Relaxed structures: R-3m NaInSe2(10-14) on P63/mmc MoSe2(0001)

3 cells of NaInSe2(10-14) on 10 of MoSe2(0001), with [3-2-1-1] along [5-4-10]; the film is strained by +0.7% and −4.8% in the plane and +1.5% along its normal. The learned potential PET-MAD placed the film on the substrate, for up to three pairs of terminations. DFT then relaxed up to 6 Å on each side of the interface, with the rest of the substrate held and the rest of the film rigid, and the same atoms of each slab alone.

The interface (24 In, 40 Mo, 24 Na and 128 Se atoms), relaxed in r2SCAN+rVV10:
216
Lattice="-1.655 8.5995 0 -9.9299 -5.733 0 0 0 60.48" pbc="T T F"
Se -9.925 -1.911 6.714
Se -6.615 -1.911 6.714
Se -8.27 0.955 6.714
Se -4.96 0.955 6.714
Se -1.65 0.955 6.714
Se -9.925 3.822 6.714
Se -6.615 3.822 6.714
Se -3.305 3.822 6.714
Se -4.96 6.688 6.714
Se -1.65 6.688 6.714
Mo -9.927 -3.823 8.368
Mo -8.272 -0.956 8.368
Mo -4.962 -0.956 8.368
Mo -9.927 1.91 8.368
Mo -6.617 1.91 8.368
Mo -3.307 1.91 8.368
Mo -8.272 4.777 8.368
Mo -4.962 4.777 8.368
Mo -1.652 4.777 8.368
Mo -3.307 7.643 8.368
Se -9.928 -1.913 10.017
Se -6.617 -1.912 10.017
Se -8.273 0.954 10.017
Se -4.963 0.954 10.017
Se -1.653 0.954 10.017
Se -9.928 3.82 10.017
Se -6.617 3.821 10.017
Se -3.308 3.82 10.017
Se -4.963 6.687 10.017
Se -1.653 6.687 10.017
Se -9.93 -3.822 13.302
Se -6.62 -3.822 13.302
Se -8.275 -0.956 13.302
Se -4.965 -0.956 13.302
Se -1.655 -0.956 13.302
Se -9.93 1.911 13.302
Se -6.62 1.911 13.302
Se -3.31 1.911 13.302
Se -4.965 4.777 13.302
Se -1.655 4.778 13.302
Mo -8.275 -4.777 14.961
Mo -9.93 -1.911 14.961
Mo -6.62 -1.911 14.961
Mo -3.31 -1.911 14.961
Mo -8.275 0.955 14.961
Mo -4.965 0.955 14.961
Mo -1.655 0.956 14.961
Mo -6.62 3.822 14.961
Mo -3.31 3.822 14.961
Mo -1.655 6.689 14.961
Se -9.93 -3.822 16.621
Se -6.62 -3.822 16.621
Se -8.275 -0.956 16.621
Se -4.965 -0.956 16.621
Se -1.655 -0.956 16.621
Se -9.93 1.911 16.621
Se -6.62 1.911 16.621
Se -3.31 1.911 16.621
Se -4.965 4.777 16.621
Se -1.655 4.778 16.621
Se -8.275 -4.777 19.865
Se -9.93 -1.911 19.865
Se -6.62 -1.911 19.865
Se -3.31 -1.911 19.865
Se -8.275 0.955 19.865
Se -4.965 0.955 19.865
Se -1.655 0.956 19.865
Se -6.62 3.822 19.865
Se -3.31 3.822 19.865
Se -1.655 6.689 19.865
Mo -9.93 -3.822 21.524
Mo -6.62 -3.822 21.524
Mo -8.275 -0.956 21.524
Mo -4.965 -0.956 21.524
Mo -1.655 -0.956 21.524
Mo -9.93 1.911 21.524
Mo -6.62 1.911 21.524
Mo -3.31 1.911 21.524
Mo -4.965 4.777 21.524
Mo -1.655 4.778 21.524
Se -8.275 -4.777 23.184
Se -9.93 -1.911 23.184
Se -6.62 -1.911 23.184
Se -3.31 -1.911 23.184
Se -8.275 0.955 23.184
Se -4.965 0.955 23.184
Se -1.655 0.956 23.184
Se -6.62 3.822 23.184
Se -3.31 3.822 23.184
Se -1.655 6.689 23.184
Se -9.919 -3.811 26.419
Se -6.613 -3.817 26.422
Se -8.264 -0.94 26.419
Se -4.96 -0.945 26.411
Se -1.647 -0.947 26.412
Se -9.918 1.92 26.42
Se -6.606 1.918 26.42
Se -3.295 1.922 26.416
Se -4.957 4.781 26.413
Se -1.641 4.789 26.416
Mo -8.27 -4.771 28.076
Mo -9.916 -1.897 28.074
Mo -6.612 -1.9 28.071
Mo -3.308 -1.906 28.062
Mo -8.261 0.968 28.08
Mo -4.947 0.963 28.074
Mo -1.644 0.962 28.073
Mo -6.608 3.828 28.075
Mo -3.297 3.836 28.07
Mo -1.649 6.698 28.072
Se -9.923 -3.807 29.731
Se -6.614 -3.815 29.73
Se -4.957 -0.951 29.725
Se -1.661 -0.956 29.719
Se -8.259 -0.94 29.735
Se -9.925 1.916 29.729
Se -6.594 1.92 29.731
Se -3.29 1.93 29.725
Se -4.954 4.786 29.73
Se -1.638 4.789 29.732
Na -7.814 -4.378 32.978
Se -0.406 -0.234 33
Se -4.299 0.711 32.991
Se -8.161 1.644 32.969
Na -1.772 2.304 33.009
Na -5.632 3.259 33.041
Se -5.307 -2.786 33.27
Se -9.189 -1.849 33.29
Se -3.113 4.863 33.277
In -6.695 -0.487 33.449
In -2.818 -1.417 33.45
In -10.554 0.472 33.454
Na -0.344 0.03 36.003
Na -4.22 0.981 36.005
Na -8.079 1.935 35.991
In -5.342 -2.883 36.066
In -9.211 -1.939 36.068
Se -2.88 -1.513 36.103
Se -6.748 -0.563 36.103
Se -10.607 0.391 36.108
In -3.137 4.758 36.069
Se -7.763 -4.196 36.164
Se -1.708 2.491 36.165
Se -5.565 3.451 36.162
Se -5.321 -2.832 38.874
Se -9.183 -1.876 38.874
Se -3.114 4.812 38.874
In -7.763 -4.164 38.985
Na -2.799 -1.296 38.985
Na -6.66 -0.341 38.985
Na -10.522 0.615 38.985
In -1.695 2.525 38.985
In -5.556 3.481 38.985
Se -0.276 0.237 39.096
Se -4.138 1.193 39.096
Se -7.999 2.148 39.096
Se -7.76 -4.116 41.784
Se -1.692 2.572 41.784
Se -5.554 3.528 41.784
Na -5.238 -2.581 41.895
Na -9.1 -1.625 41.895
In -0.273 0.285 41.895
In -4.134 1.24 41.895
In -7.996 2.196 41.895
Na -3.032 5.063 41.895
Se -2.716 -1.047 42.006
Se -6.577 -0.092 42.006
Se -10.439 0.864 42.006
Se -0.27 0.332 44.694
Se -4.132 1.288 44.694
Se -7.993 2.243 44.694
Na -7.678 -3.866 44.805
In -2.712 -1 44.805
In -6.574 -0.044 44.805
In -10.435 0.911 44.805
Na -1.61 2.823 44.805
Na -5.471 3.778 44.805
Se -5.155 -2.332 44.916
Se -9.017 -1.376 44.916
Se -2.949 5.312 44.916
Se -2.71 -0.952 47.604
Se -6.571 0.003 47.604
Se -10.433 0.959 47.604
In -5.152 -2.284 47.715
In -9.013 -1.329 47.715
Na -0.188 0.583 47.715
Na -4.049 1.538 47.715
Na -7.911 2.494 47.715
In -2.945 5.36 47.715
Se -7.595 -3.616 47.826
Se -1.527 3.072 47.826
Se -5.388 4.028 47.826
Se -5.153 -2.265 50.513
Se -9.014 -1.309 50.513
Se -2.946 5.379 50.513
Se -10.043 -4.939 50.588
In -7.58 -3.574 50.634
Se -3.974 1.75 50.588
Se -7.836 2.705 50.588
In -1.512 3.115 50.634
In -5.374 4.07 50.634
Na -2.636 -0.744 50.708
Na -6.498 0.211 50.708
Na -10.359 1.167 50.708
In -0.168 0.688 53.252
In -4.03 1.643 53.252
In -7.892 2.599 53.252
Se -7.615 -3.671 53.406
Se -1.547 3.017 53.406
Se -5.409 3.973 53.406
Na -5.085 -2.066 53.551
Na -8.946 -1.11 53.551
Na -2.878 5.578 53.551
Se -2.555 -0.482 53.791
Se -6.417 0.474 53.791
Se -10.279 1.429 53.791

The strained slab of R-3m NaInSe2(10-14) alone (24 In, 24 Na and 48 Se atoms), relaxed in r2SCAN+rVV10:
96
Lattice="-1.655 8.5995 0 -9.9299 -5.733 0 0 0 34.56" pbc="T T F"
Se -4.287 0.694 6.836
Se -8.149 1.649 6.834
Se -2.081 8.338 6.837
Na -7.833 -4.403 7.093
Na -1.766 2.286 7.09
Na -5.628 3.242 7.091
Se -5.319 -2.798 7.236
Se -9.18 -1.842 7.234
Se -3.111 4.846 7.235
In -2.819 -1.422 7.383
In -6.681 -0.467 7.383
In -10.542 0.489 7.382
Na -0.354 0.02 9.913
Na -4.215 0.975 9.909
Na -8.077 1.931 9.91
In -5.341 -2.886 10.002
In -9.202 -1.931 10.001
Se -2.879 -1.521 10.045
Se -6.741 -0.565 10.045
Se -10.602 0.39 10.045
In -3.134 4.757 10.002
Se -7.772 -4.199 10.122
Se -1.705 2.489 10.121
Se -5.566 3.445 10.122
Se -5.329 -2.849 12.809
Se -9.19 -1.893 12.809
Se -3.122 4.795 12.809
In -7.77 -4.181 12.92
Na -2.806 -1.314 12.92
Na -6.668 -0.358 12.92
Na -10.53 0.597 12.92
In -1.702 2.508 12.92
In -5.564 3.463 12.92
Se -0.284 0.22 13.031
Se -4.145 1.175 13.031
Se -8.007 2.131 13.031
Se -7.768 -4.134 15.719
Se -1.7 2.555 15.719
Se -5.561 3.51 15.719
Na -5.246 -2.598 15.83
Na -9.107 -1.643 15.83
In -0.28 0.268 15.83
In -4.142 1.223 15.83
In -8.003 2.179 15.83
Na -3.039 5.046 15.83
Se -2.723 -1.065 15.941
Se -6.585 -0.109 15.941
Se -10.446 0.846 15.941
Se -0.278 0.315 18.629
Se -4.139 1.27 18.629
Se -8.001 2.226 18.629
Na -7.685 -3.883 18.74
In -2.72 -1.017 18.74
In -6.581 -0.062 18.74
In -10.443 0.894 18.74
Na -1.617 2.806 18.74
Na -5.479 3.761 18.74
Se -5.163 -2.349 18.851
Se -9.024 -1.394 18.851
Se -2.956 5.295 18.851
Se -2.717 -0.97 21.539
Se -6.579 -0.014 21.539
Se -10.441 0.941 21.539
In -5.159 -2.301 21.65
In -9.021 -1.346 21.65
Na -0.195 0.566 21.65
Na -4.057 1.521 21.65
Na -7.918 2.477 21.65
In -2.953 5.343 21.65
Se -7.602 -3.634 21.761
Se -1.534 3.055 21.761
Se -5.396 4.01 21.761
Se -5.16 -2.282 24.448
Se -9.022 -1.327 24.448
Se -2.953 5.362 24.448
Se -10.05 -4.956 24.524
Se -3.982 1.733 24.524
Se -7.843 2.688 24.524
In -7.588 -3.591 24.569
Na -2.643 -0.761 24.643
Na -6.505 0.194 24.643
Na -10.367 1.15 24.643
In -1.52 3.097 24.569
In -5.381 4.053 24.569
In -0.176 0.67 27.187
In -4.037 1.626 27.187
In -7.899 2.582 27.187
Se -7.623 -3.688 27.342
Se -1.555 3 27.342
Se -5.416 3.956 27.342
Na -5.092 -2.083 27.486
Na -8.954 -1.128 27.486
Na -2.886 5.561 27.486
Se -2.563 -0.499 27.726
Se -6.425 0.457 27.726
Se -10.286 1.412 27.726
